Relaxed point defects in CoGeTe (Pbca)

Each is one defect in a periodic cell, named by the atoms that it adds and removes. Nearby atoms may have rearranged, and its site needn't be the most stable one. Unless it was free, the lattice is the bulk crystal's, which may come from another functional.

One Co vacancy (Co31Ge32Te32, charge +1), loosely relaxed in r2SCAN:
95
Lattice="0 -12.4158 0 0 -6.2079 11.1276 -12.337 -6.2079 0" pbc="T T T"
Ge -8.235 -16.925 0.771
Ge -7.19 -13.806 0.754
Ge -8.239 -10.707 0.762
Ge -2.239 -10.659 0.775
Ge -7.186 -7.587 0.759
Ge -1.014 -7.572 0.758
Ge -2.066 -4.488 0.758
Ge -1.028 -1.411 0.755
Co -9.267 -14.84 1.227
Co -12.335 -11.708 1.232
Co -6.16 -11.733 1.235
Co -9.244 -8.624 1.242
Co -3.104 -8.584 1.237
Co -6.161 -5.519 1.24
Co -3.102 -2.42 1.243
Te -11.632 -15.59 1.874
Te -5.451 -15.582 1.951
Te -9.986 -12.475 1.959
Te -3.837 -12.512 1.983
Te -11.594 -9.36 1.967
Te -5.439 -9.364 1.955
Te -9.954 -6.255 1.986
Te -3.818 -6.244 1.969
Te -8.526 -15.578 3.603
Te -2.356 -15.59 3.616
Te -0.748 -12.551 3.569
Te -6.908 -12.466 3.613
Te -8.517 -9.37 3.612
Te -2.348 -9.375 3.609
Te -6.894 -6.256 3.614
Te -0.733 -6.252 3.607
Co -9.24 -17.935 4.338
Co -12.333 -14.838 4.301
Co -6.169 -14.831 4.331
Co -9.254 -11.725 4.337
Co -3.081 -11.74 4.322
Co -6.165 -8.619 4.332
Co -3.082 -5.515 4.344
Co -12.329 -8.643 4.352
Ge -11.332 -16.939 4.75
Ge -10.251 -20.024 4.808
Ge -5.158 -16.916 4.813
Ge -10.257 -13.82 4.79
Ge -4.093 -13.828 4.81
Ge -11.321 -10.717 4.818
Ge -5.157 -10.711 4.801
Ge -4.091 -7.607 4.801
Ge -8.239 -17.229 6.329
Ge -7.176 -14.127 6.322
Ge -1.002 -14.114 6.32
Ge -8.242 -11.025 6.329
Ge -2.069 -11.04 6.309
Ge -7.175 -7.919 6.323
Ge -1.014 -7.932 6.299
Ge -2.072 -4.821 6.337
Co -9.245 -19.323 6.796
Co -6.166 -16.212 6.802
Co -9.248 -13.119 6.786
Co -3.086 -13.113 6.791
Co -6.165 -10.007 6.794
Co -0.001 -10.022 6.762
Co -3.079 -6.911 6.79
Co 0.001 -3.805 6.82
Te -11.593 -18.579 7.513
Te -5.427 -18.578 7.519
Te -9.98 -15.474 7.513
Te -3.816 -15.458 7.519
Te -11.592 -12.383 7.5
Te -5.433 -12.367 7.516
Te -9.979 -9.257 7.528
Te -3.809 -9.265 7.516
Te -8.513 -18.554 9.17
Te -2.346 -18.563 9.174
Te -6.895 -15.449 9.178
Te -0.728 -15.446 9.196
Te -8.515 -12.354 9.165
Te -2.346 -12.343 9.165
Te -0.722 -9.254 9.156
Te -6.891 -9.247 9.173
Co -9.242 -22.41 9.905
Co -12.331 -19.296 9.89
Co -6.162 -19.304 9.895
Co -9.242 -16.188 9.898
Co -3.076 -16.189 9.888
Co -6.163 -13.09 9.894
Co -3.07 -9.982 9.895
Co -0.007 -6.892 9.901
Ge -11.289 -23.49 10.288
Ge -10.255 -20.318 10.368
Ge -11.313 -17.217 10.37
Ge -5.157 -17.223 10.364
Ge -10.262 -14.106 10.393
Ge -4.097 -14.097 10.368
Ge -5.148 -11.014 10.375
Ge -4.1 -7.914 10.371

One Ge vacancy (Co32Ge31Te32, charge +2), relaxed in r2SCAN:
95
Lattice="0 -12.4158 0 0 -6.2079 11.1276 -12.337 -6.2079 0" pbc="T T T"
Ge -8.247 -16.908 0.749
Ge -7.207 -13.81 0.743
Ge -7.191 -7.601 0.742
Ge -1.053 -7.608 0.733
Ge -8.213 -10.699 0.752
Ge -2.079 -10.713 0.762
Ge -2.082 -4.501 0.766
Ge -1.038 -1.389 0.752
Co -9.273 -14.832 1.224
Co -6.172 -11.743 1.235
Co -0.012 -11.729 1.236
Co -9.251 -8.639 1.206
Co -3.112 -8.642 1.234
Co -6.183 -5.524 1.225
Co -3.102 -2.421 1.232
Co -0.053 -5.516 1.309
Te -11.619 -15.591 1.943
Te -5.445 -15.591 1.947
Te -10.017 -12.466 1.918
Te -11.607 -9.378 1.907
Te -3.822 -12.485 1.973
Te -5.445 -9.391 1.956
Te -10.002 -6.285 1.959
Te -3.838 -6.279 1.962
Te -8.526 -15.572 3.593
Te -2.354 -15.574 3.598
Te -6.912 -12.462 3.598
Te -0.74 -12.462 3.602
Te -8.524 -9.356 3.585
Te -2.36 -9.368 3.604
Te -6.915 -6.252 3.599
Te -0.747 -6.276 3.616
Co -9.26 -17.928 4.334
Co -6.173 -14.824 4.323
Co -9.256 -11.719 4.31
Co -3.082 -11.721 4.345
Co -6.17 -8.611 4.322
Co -0.006 -8.621 4.326
Co -3.086 -5.515 4.328
Co 0.001 -2.41 4.312
Ge -10.272 -20.015 4.803
Ge -11.324 -16.916 4.823
Ge -5.155 -16.916 4.803
Ge -10.268 -13.808 4.791
Ge -4.1 -13.813 4.802
Ge -11.315 -10.696 4.798
Ge -5.152 -10.707 4.81
Ge -4.102 -7.602 4.809
Ge -8.237 -17.232 6.314
Ge -7.187 -14.112 6.299
Ge -1.004 -14.114 6.304
Ge -8.242 -11.011 6.3
Ge -2.059 -11.023 6.326
Ge -7.182 -7.911 6.313
Ge -2.064 -4.829 6.311
Ge -1.008 -7.947 6.356
Co -9.251 -19.322 6.786
Co -12.319 -16.235 6.835
Co -6.172 -16.213 6.787
Co -9.254 -13.101 6.773
Co -3.088 -13.112 6.785
Co -6.165 -10.003 6.789
Co -3.079 -6.909 6.797
Co -0.005 -3.805 6.793
Te -11.591 -18.585 7.544
Te -5.429 -18.577 7.52
Te -9.961 -15.451 7.516
Te -3.813 -15.469 7.513
Te -11.6 -12.377 7.524
Te -5.431 -12.358 7.516
Te -9.987 -9.25 7.523
Te -3.806 -9.26 7.536
Te -6.838 -15.43 9.147
Te -2.366 -12.361 9.145
Te -8.51 -12.322 9.142
Te -2.335 -18.569 9.167
Te -8.532 -18.516 9.175
Te -0.747 -15.492 9.162
Te -6.911 -9.235 9.164
Te -0.616 -9.326 9.29
Co -0.071 -13.188 9.827
Co -9.252 -22.381 9.894
Co -6.174 -19.308 9.893
Co -3.087 -16.204 9.901
Co -9.111 -16.106 9.871
Co -12.32 -13.091 9.907
Co -6.169 -13.093 9.883
Co -3.071 -9.997 9.901
Ge -11.306 -23.43 10.39
Ge -10.313 -20.298 10.388
Ge -5.124 -17.265 10.4
Ge -10.241 -14.08 10.371
Ge -4.109 -14.119 10.386
Ge -5.152 -11.012 10.372
Ge -4.109 -7.928 10.372

One Ge vacancy (Co32Ge31Te32, charge -2, atomic moments summing to 2 μB), loosely relaxed in r2SCAN:
95
Lattice="0 -12.4158 0 0 -6.2079 11.1276 -12.337 -6.2079 0" pbc="T T T"
Ge -7.195 -13.807 0.746
Ge -8.228 -10.691 0.741
Ge -2.073 -10.703 0.75
Ge -7.183 -7.597 0.736
Ge -1.022 -7.607 0.726
Ge -2.076 -4.499 0.731
Ge -1.021 -1.386 0.739
Ge -8.25 -16.918 0.75
Co -9.258 -14.845 1.228
Co -6.175 -11.729 1.227
Co -0.009 -11.72 1.238
Co -9.261 -8.622 1.218
Co -3.1 -8.638 1.24
Co -6.176 -5.523 1.231
Co -0.03 -5.513 1.24
Co -3.096 -2.417 1.226
Te -5.441 -15.577 1.942
Te -9.997 -12.461 1.883
Te -5.449 -9.37 1.947
Te -11.607 -9.347 1.926
Te -11.613 -15.568 1.965
Te -3.821 -12.472 1.955
Te -9.993 -6.26 1.957
Te -3.819 -6.272 1.959
Te -8.524 -15.568 3.604
Te -2.352 -15.575 3.599
Te -6.912 -12.455 3.598
Te -0.738 -12.461 3.609
Te -8.533 -9.357 3.596
Te -2.352 -9.361 3.612
Te -6.911 -6.252 3.604
Te -0.758 -6.282 3.647
Co -9.258 -17.925 4.337
Co -6.165 -14.818 4.322
Co -0.001 -14.824 4.325
Co -9.265 -11.716 4.309
Co -3.088 -11.717 4.337
Co -6.169 -8.615 4.33
Co -3.096 -5.513 4.346
Co -12.333 -14.842 4.356
Ge -10.272 -20.011 4.807
Ge -11.332 -16.928 4.835
Ge -5.165 -16.914 4.794
Ge -10.264 -13.803 4.788
Ge -4.085 -13.81 4.795
Ge -11.345 -10.717 4.787
Ge -5.163 -10.705 4.802
Ge -4.092 -7.602 4.806
Ge -8.248 -17.229 6.337
Ge -7.173 -14.125 6.314
Ge -0.973 -14.105 6.334
Ge -8.256 -11.017 6.313
Ge -2.065 -11.03 6.333
Ge -7.183 -7.912 6.324
Ge -2.069 -4.825 6.321
Ge -1.003 -7.949 6.381
Co -9.256 -19.32 6.786
Co -12.332 -16.229 6.815
Co -6.155 -16.21 6.778
Co -9.248 -13.109 6.779
Co -3.08 -13.112 6.786
Co -6.171 -10.002 6.789
Co -3.083 -6.907 6.802
Co 0.001 -3.807 6.78
Te -5.438 -18.574 7.518
Te -9.987 -15.461 7.526
Te -3.8 -15.473 7.506
Te -11.599 -12.376 7.516
Te -5.428 -12.361 7.511
Te -9.989 -9.26 7.521
Te -3.802 -9.262 7.526
Te -11.595 -18.568 7.588
Te -0.745 -15.509 9.146
Te -6.834 -15.42 9.142
Te -8.573 -18.552 9.196
Te -2.347 -18.583 9.167
Te -2.348 -12.375 9.162
Te -8.511 -12.349 9.161
Te -6.905 -9.241 9.169
Te -0.621 -9.336 9.281
Co -9.249 -22.401 9.891
Co -6.179 -19.302 9.89
Co -3.079 -16.22 9.887
Co -9.15 -16.108 9.878
Co -0.083 -13.251 9.858
Co -12.335 -13.075 9.892
Co -6.142 -13.084 9.892
Co -3.084 -9.992 9.888
Ge -11.325 -23.426 10.372
Ge -10.318 -20.326 10.383
Ge -5.156 -17.227 10.359
Ge -10.277 -14.095 10.367
Ge -4.084 -14.125 10.365
Ge -5.152 -11.01 10.368
Ge -4.102 -7.918 10.358

One Ge vacancy (Co32Ge31Te32, charge -1, atomic moments summing to 3 μB), loosely relaxed in r2SCAN:
95
Lattice="0 -12.4158 0 0 -6.2079 11.1276 -12.337 -6.2079 0" pbc="T T T"
Ge -8.226 -10.69 0.74
Ge -7.186 -7.597 0.731
Ge -2.093 -4.494 0.735
Ge -1.028 -1.391 0.738
Ge -8.247 -16.916 0.751
Ge -7.188 -13.808 0.751
Ge -2.085 -10.721 0.756
Ge -1.054 -7.633 0.782
Co -9.256 -14.843 1.232
Co -6.177 -11.728 1.233
Co -0.011 -11.727 1.238
Co -9.262 -8.626 1.22
Co -3.108 -8.646 1.237
Co -6.177 -5.523 1.227
Co -0.04 -5.539 1.213
Co -3.1 -2.416 1.229
Te -5.443 -15.581 1.945
Te -9.989 -12.46 1.898
Te -11.612 -9.36 1.91
Te -5.453 -9.37 1.948
Te -11.605 -15.582 1.959
Te -3.828 -12.478 1.96
Te -9.992 -6.263 1.954
Te -3.828 -6.276 1.96
Te -8.52 -15.57 3.604
Te -2.353 -15.576 3.599
Te -6.914 -12.458 3.604
Te -0.739 -12.465 3.61
Te -8.529 -9.363 3.595
Te -2.36 -9.371 3.615
Te -6.909 -6.255 3.601
Te -0.762 -6.299 3.642
Co -9.253 -17.926 4.332
Co -6.164 -14.819 4.323
Co -9.268 -11.718 4.314
Co -3.09 -11.721 4.339
Co -6.169 -8.617 4.328
Co 0.001 -8.639 4.347
Co -3.094 -5.516 4.337
Co 0.001 -2.414 4.324
Ge -10.262 -20.015 4.795
Ge -11.327 -16.927 4.821
Ge -5.163 -16.917 4.794
Ge -10.265 -13.81 4.791
Ge -4.088 -13.813 4.798
Ge -11.341 -10.714 4.788
Ge -5.165 -10.708 4.804
Ge -4.094 -7.604 4.805
Ge -8.242 -17.226 6.331
Ge -7.174 -14.126 6.314
Ge -0.988 -14.119 6.328
Ge -8.254 -11.019 6.315
Ge -2.07 -11.024 6.332
Ge -7.175 -7.913 6.322
Ge -2.072 -4.827 6.322
Ge -1.004 -7.95 6.375
Co -9.244 -19.321 6.777
Co -12.33 -16.23 6.81
Co -6.149 -16.211 6.778
Co -9.248 -13.11 6.779
Co -3.078 -13.114 6.786
Co -6.171 -10.005 6.789
Co -3.083 -6.909 6.797
Co -0.001 -3.809 6.79
Te -11.578 -18.564 7.517
Te -5.434 -18.575 7.518
Te -9.983 -15.46 7.525
Te -3.798 -15.475 7.51
Te -11.598 -12.38 7.519
Te -5.43 -12.362 7.509
Te -9.985 -9.255 7.519
Te -3.807 -9.259 7.527
Te -6.838 -15.418 9.14
Te -2.348 -18.585 9.168
Te -8.559 -18.537 9.183
Te -0.756 -15.504 9.181
Te -2.371 -12.351 9.162
Te -8.51 -12.345 9.16
Te -6.907 -9.236 9.167
Te -0.612 -9.351 9.287
Co -9.254 -22.394 9.893
Co -6.179 -19.301 9.892
Co -3.086 -16.223 9.894
Co -9.15 -16.105 9.879
Co -12.335 -13.08 9.893
Co -6.141 -13.081 9.889
Co -0.033 -13.107 9.903
Co -3.087 -9.984 9.889
Ge -11.323 -23.43 10.374
Ge -10.269 -20.293 10.388
Ge -5.163 -17.225 10.363
Ge -10.274 -14.094 10.367
Ge -4.09 -14.13 10.364
Ge -5.159 -11.002 10.365
Ge -4.105 -7.914 10.36

One Ge vacancy (Co32Ge31Te32, charge -3, atomic moments summing to 1 μB), loosely relaxed in r2SCAN:
95
Lattice="0 -12.4158 0 0 -6.2079 11.1276 -12.337 -6.2079 0" pbc="T T T"
Ge -8.256 -16.914 0.75
Ge -7.2 -13.803 0.747
Ge -8.236 -10.697 0.745
Ge -2.068 -10.701 0.746
Ge -7.184 -7.6 0.737
Ge -1.01 -7.576 0.736
Ge -2.041 -4.51 0.746
Ge -1.009 -1.401 0.738
Co -9.26 -14.843 1.235
Co -6.177 -11.728 1.226
Co -0.009 -11.728 1.234
Co -9.264 -8.625 1.217
Co -3.093 -8.639 1.236
Co -6.182 -5.524 1.231
Co -3.09 -2.423 1.228
Co -0.079 -5.565 1.372
Te -5.443 -15.576 1.941
Te -10.045 -12.458 1.875
Te -11.614 -9.417 1.877
Te -5.443 -9.37 1.947
Te -11.615 -15.575 1.957
Te -3.816 -12.475 1.954
Te -9.997 -6.268 1.954
Te -3.821 -6.271 1.956
Te -8.526 -15.563 3.606
Te -2.349 -15.572 3.601
Te -6.916 -12.456 3.594
Te -0.734 -12.464 3.606
Te -8.536 -9.36 3.594
Te -2.351 -9.356 3.608
Te -6.913 -6.252 3.604
Te -0.754 -6.261 3.657
Co -9.259 -17.924 4.333
Co -12.333 -14.836 4.348
Co -6.162 -14.818 4.324
Co -9.263 -11.714 4.307
Co -3.086 -11.715 4.335
Co -12.334 -8.619 4.313
Co -6.17 -8.616 4.329
Co -3.1 -5.511 4.348
Ge -10.273 -20.011 4.802
Ge -11.332 -16.922 4.824
Ge -5.165 -16.912 4.797
Ge -10.266 -13.794 4.788
Ge -4.081 -13.809 4.795
Ge -11.34 -10.713 4.782
Ge -5.165 -10.707 4.8
Ge -4.092 -7.6 4.805
Ge -8.249 -17.23 6.334
Ge -7.171 -14.123 6.315
Ge -0.969 -14.107 6.323
Ge -8.258 -11.018 6.31
Ge -2.061 -11.029 6.333
Ge -7.18 -7.916 6.323
Ge -2.069 -4.822 6.32
Ge -0.998 -7.948 6.377
Co -9.252 -19.321 6.78
Co -12.329 -16.227 6.802
Co -6.157 -16.209 6.779
Co -9.243 -13.113 6.784
Co -3.075 -13.108 6.787
Co -6.17 -10.005 6.79
Co -3.079 -6.908 6.798
Co 0 -3.806 6.774
Te -5.436 -18.574 7.517
Te -9.987 -15.464 7.526
Te -3.8 -15.467 7.508
Te -11.593 -12.372 7.512
Te -5.423 -12.362 7.513
Te -9.992 -9.258 7.518
Te -3.799 -9.262 7.532
Te -11.593 -18.572 7.581
Te -0.746 -15.496 9.136
Te -6.834 -15.422 9.146
Te -2.346 -18.579 9.166
Te -8.573 -18.55 9.193
Te -2.336 -12.365 9.174
Te -8.511 -12.343 9.163
Te -6.907 -9.243 9.171
Te -0.623 -9.33 9.267
Co -9.257 -22.394 9.892
Co -6.177 -19.301 9.891
Co -3.079 -16.219 9.887
Co -9.153 -16.11 9.879
Co -0.076 -13.242 9.85
Co -6.141 -13.083 9.895
Co -3.08 -9.991 9.901
Co 0 -6.867 9.887
Ge -11.335 -23.421 10.366
Ge -10.332 -20.307 10.398
Ge -5.156 -17.226 10.359
Ge -10.28 -14.098 10.367
Ge -4.077 -14.121 10.365
Ge -5.147 -11.011 10.373
Ge -4.097 -7.919 10.363

One Te vacancy (Co32Ge32Te31, charge +2), relaxed in r2SCAN:
95
Lattice="0 -12.4158 0 0 -6.2079 11.1276 -12.337 -6.2079 0" pbc="T T T"
Ge -8.237 -10.715 0.74
Ge -7.178 -7.597 0.743
Ge -2.066 -4.503 0.733
Ge -8.232 -16.925 0.758
Ge -7.184 -13.817 0.765
Ge -2.074 -10.714 0.756
Ge -1.008 -7.619 0.826
Ge -1.018 -1.389 0.755
Co -12.329 -11.731 1.234
Co -6.172 -11.735 1.23
Co -0.001 -11.733 1.239
Co -9.251 -8.633 1.224
Co -3.09 -8.637 1.237
Co -6.165 -5.525 1.228
Co -3.086 -2.422 1.225
Co -9.246 -14.852 1.255
Te -5.435 -15.585 1.949
Te -11.599 -9.372 1.941
Te -5.434 -9.379 1.948
Te -11.591 -15.603 1.977
Te -9.975 -12.477 1.967
Te -3.819 -12.479 1.953
Te -9.982 -6.275 1.964
Te -3.814 -6.274 1.952
Te -8.515 -15.572 3.62
Te -2.357 -15.576 3.589
Te -6.907 -12.458 3.607
Te -0.732 -12.459 3.608
Te -8.52 -9.367 3.594
Te -2.357 -9.36 3.605
Te -6.891 -6.245 3.597
Te -0.727 -6.247 3.603
Co -12.325 -21.024 4.327
Co -6.162 -14.821 4.333
Co -9.25 -11.714 4.344
Co -3.082 -11.715 4.335
Co -6.169 -8.614 4.314
Co -0.004 -8.607 4.328
Co -3.08 -5.506 4.334
Co -9.241 -17.94 4.358
Ge -10.246 -20.018 4.78
Ge -5.155 -16.907 4.806
Ge -10.259 -13.815 4.807
Ge -4.095 -13.792 4.785
Ge -11.313 -10.701 4.81
Ge -5.159 -10.708 4.801
Ge -4.097 -7.6 4.784
Ge -11.324 -16.94 4.873
Ge -1.154 -14.273 6.216
Ge -8.213 -17.206 6.307
Ge -7.173 -14.107 6.318
Ge -8.259 -11.007 6.336
Ge -2.033 -10.993 6.301
Ge -7.137 -7.929 6.305
Ge -1.037 -7.869 6.29
Ge -2.091 -4.809 6.326
Co -9.147 -19.321 6.716
Co -6.164 -16.196 6.8
Co -0.004 -16.18 6.797
Co -9.251 -13.107 6.795
Co -3.032 -13.099 6.781
Co -6.172 -10.01 6.796
Co -0.037 -9.881 6.804
Co -3.107 -6.889 6.784
Te -9.999 -21.592 7.525
Te -5.451 -18.557 7.527
Te -10.002 -15.498 7.524
Te -3.825 -15.46 7.54
Te -11.597 -12.355 7.516
Te -5.411 -12.364 7.513
Te -3.827 -9.266 7.508
Te -8.595 -18.562 9.143
Te -2.269 -12.344 9.142
Te -2.364 -18.564 9.161
Te -6.904 -15.451 9.181
Te -0.728 -15.478 9.185
Te -8.514 -12.353 9.159
Te -6.901 -9.252 9.183
Te -0.747 -9.248 9.156
Co -9.242 -22.419 9.898
Co -6.192 -19.304 9.896
Co -9.262 -16.212 9.886
Co -3.081 -16.201 9.89
Co -12.335 -13.109 9.891
Co -6.151 -13.089 9.88
Co -3.073 -9.988 9.877
Co -0.012 -13.189 9.997
Ge -11.313 -23.454 10.37
Ge -10.288 -20.383 10.421
Ge -11.332 -17.253 10.368
Ge -5.16 -17.22 10.373
Ge -10.271 -14.133 10.371
Ge -4.066 -14.099 10.355
Ge -5.137 -11.019 10.366
Ge -4.108 -7.921 10.365

One Te vacancy (Co32Ge32Te31, charge -2), relaxed in r2SCAN:
95
Lattice="0 -12.4158 0 0 -6.2079 11.1276 -12.337 -6.2079 0" pbc="T T T"
Ge -8.242 -16.916 0.748
Ge -7.184 -13.81 0.745
Ge -8.262 -10.716 0.744
Ge -7.183 -7.594 0.739
Ge -2.06 -4.503 0.734
Ge -2.07 -10.701 0.757
Ge -1.018 -7.615 0.83
Ge -1 -1.39 0.756
Co -9.245 -14.845 1.226
Co -6.179 -11.729 1.225
Co -0.002 -11.724 1.231
Co -9.257 -8.621 1.221
Co -6.172 -5.523 1.226
Co -3.075 -2.416 1.227
Co -3.096 -8.64 1.253
Co -0.015 -5.505 1.268
Te -5.427 -15.578 1.946
Te -3.822 -12.471 1.95
Te -11.597 -9.376 1.945
Te -5.441 -9.37 1.941
Te -11.593 -15.59 1.982
Te -10.001 -12.486 1.959
Te -9.992 -6.261 1.964
Te -3.818 -6.271 1.955
Te -8.52 -15.569 3.605
Te -2.352 -15.572 3.594
Te -6.911 -12.455 3.608
Te -0.735 -12.452 3.601
Te -8.524 -9.363 3.587
Te -2.34 -9.363 3.617
Te -6.903 -6.248 3.594
Te -0.74 -6.249 3.622
Co -12.325 -21.015 4.334
Co -9.251 -17.92 4.338
Co -12.319 -14.818 4.323
Co -6.163 -14.816 4.332
Co -9.256 -11.712 4.337
Co -3.084 -11.714 4.331
Co -6.156 -8.618 4.315
Co -3.091 -5.5 4.336
Ge -10.256 -19.994 4.794
Ge -5.163 -16.904 4.8
Ge -10.257 -13.817 4.802
Ge -4.088 -13.791 4.791
Ge -11.324 -10.695 4.802
Ge -5.154 -10.705 4.803
Ge -4.086 -7.601 4.795
Ge -11.353 -17.003 4.978
Ge -1.134 -14.252 6.238
Ge -8.224 -17.208 6.303
Ge -7.174 -14.112 6.325
Ge -1.975 -11.064 6.314
Ge -8.267 -11.004 6.335
Ge -7.146 -7.923 6.301
Ge -1.021 -7.896 6.306
Ge -2.088 -4.814 6.329
Co -9.166 -19.312 6.721
Co -6.168 -16.2 6.791
Co -0.007 -16.184 6.788
Co -9.254 -13.109 6.788
Co -3.046 -13.123 6.786
Co -6.173 -10.003 6.793
Co -0.047 -9.89 6.816
Co -3.092 -6.888 6.789
Te -10.013 -21.587 7.518
Te -5.436 -18.564 7.519
Te -10.013 -15.521 7.523
Te -3.826 -15.469 7.542
Te -11.597 -12.353 7.514
Te -5.404 -12.366 7.52
Te -3.8 -9.28 7.499
Te -8.57 -18.562 9.137
Te -2.346 -18.562 9.163
Te -6.912 -15.461 9.175
Te -0.722 -15.44 9.189
Te -8.514 -12.353 9.153
Te -2.236 -12.354 9.151
Te -6.897 -9.252 9.172
Te -0.722 -9.268 9.179
Co -9.242 -22.409 9.887
Co -6.171 -19.301 9.885
Co -9.271 -16.212 9.886
Co -3.082 -16.197 9.897
Co -12.331 -13.1 9.891
Co -6.15 -13.096 9.885
Co -3.076 -9.988 9.886
Co -0.037 -13.2 10.025
Ge -11.363 -17.322 10.304
Ge -11.317 -23.434 10.366
Ge -10.279 -20.342 10.369
Ge -5.159 -17.22 10.367
Ge -10.272 -14.134 10.363
Ge -4.056 -14.09 10.364
Ge -5.137 -11.025 10.362
Ge -4.091 -7.923 10.358

One Te vacancy (Co32Ge32Te31, charge +1, atomic moments summing to 1.1 μB), loosely relaxed in r2SCAN:
95
Lattice="0 -12.4158 0 0 -6.2079 11.1276 -12.337 -6.2079 0" pbc="T T T"
Ge -8.243 -10.714 0.742
Ge -7.18 -7.597 0.744
Ge -2.069 -4.503 0.737
Ge -8.233 -16.922 0.756
Ge -7.182 -13.813 0.761
Ge -2.074 -10.71 0.76
Ge -1.004 -7.622 0.829
Ge -1.014 -1.384 0.756
Co -12.335 -17.934 1.232
Co -9.246 -14.848 1.248
Co -12.335 -11.73 1.235
Co -6.172 -11.731 1.231
Co -9.256 -8.631 1.227
Co -3.089 -8.636 1.244
Co -6.165 -5.525 1.227
Co -3.087 -2.418 1.223
Te -5.437 -15.581 1.946
Te -11.604 -9.369 1.939
Te -11.589 -15.597 1.974
Te -9.981 -12.477 1.963
Te -3.817 -12.473 1.952
Te -5.435 -9.375 1.951
Te -9.982 -6.267 1.964
Te -3.814 -6.269 1.951
Te -8.523 -15.577 3.618
Te -2.362 -15.568 3.589
Te -6.908 -12.459 3.608
Te -0.727 -12.449 3.602
Te -8.518 -9.362 3.596
Te -2.347 -9.37 3.618
Te -6.893 -6.244 3.598
Te -0.734 -6.244 3.61
Co -12.331 -21.018 4.327
Co -12.324 -14.817 4.311
Co -6.169 -14.821 4.331
Co -9.254 -11.71 4.339
Co -3.081 -11.727 4.339
Co -6.162 -8.614 4.317
Co -3.086 -5.495 4.328
Co -9.243 -17.94 4.354
Ge -10.25 -20.014 4.779
Ge -5.16 -16.906 4.806
Ge -10.257 -13.815 4.802
Ge -4.1 -13.798 4.787
Ge -11.321 -10.699 4.803
Ge -5.155 -10.71 4.802
Ge -4.087 -7.596 4.784
Ge -11.35 -16.968 4.923
Ge -1.163 -14.272 6.216
Ge -8.219 -17.202 6.308
Ge -7.178 -14.112 6.319
Ge -2.006 -11.054 6.314
Ge -8.26 -11.008 6.333
Ge -7.13 -7.925 6.306
Ge -1.027 -7.875 6.287
Ge -2.093 -4.811 6.324
Co -9.15 -19.32 6.711
Co -6.17 -16.199 6.799
Co -0.007 -16.177 6.795
Co -9.254 -13.105 6.79
Co -3.056 -13.12 6.791
Co -6.169 -10.012 6.796
Co -0.034 -9.902 6.821
Co -3.096 -6.889 6.782
Te -10.001 -21.592 7.523
Te -5.445 -18.56 7.523
Te -9.979 -15.503 7.523
Te -3.831 -15.475 7.542
Te -11.601 -12.353 7.514
Te -5.421 -12.372 7.512
Te -3.805 -9.277 7.496
Te -8.594 -18.569 9.141
Te -2.274 -12.345 9.144
Te -2.36 -18.557 9.161
Te -6.908 -15.454 9.181
Te -0.728 -15.474 9.186
Te -8.521 -12.359 9.16
Te -6.893 -9.252 9.181
Te -0.744 -9.233 9.178
Co -9.233 -22.413 9.893
Co -6.189 -19.302 9.893
Co -9.264 -16.212 9.886
Co -3.083 -16.197 9.897
Co -12.332 -13.096 9.893
Co -6.154 -13.089 9.882
Co -3.073 -9.986 9.881
Co -0.01 -13.183 9.986
Ge -11.305 -23.444 10.368
Ge -10.269 -20.366 10.403
Ge -11.343 -17.249 10.353
Ge -5.16 -17.22 10.374
Ge -10.269 -14.13 10.368
Ge -4.067 -14.098 10.362
Ge -5.137 -11.02 10.365
Ge -4.103 -7.918 10.358
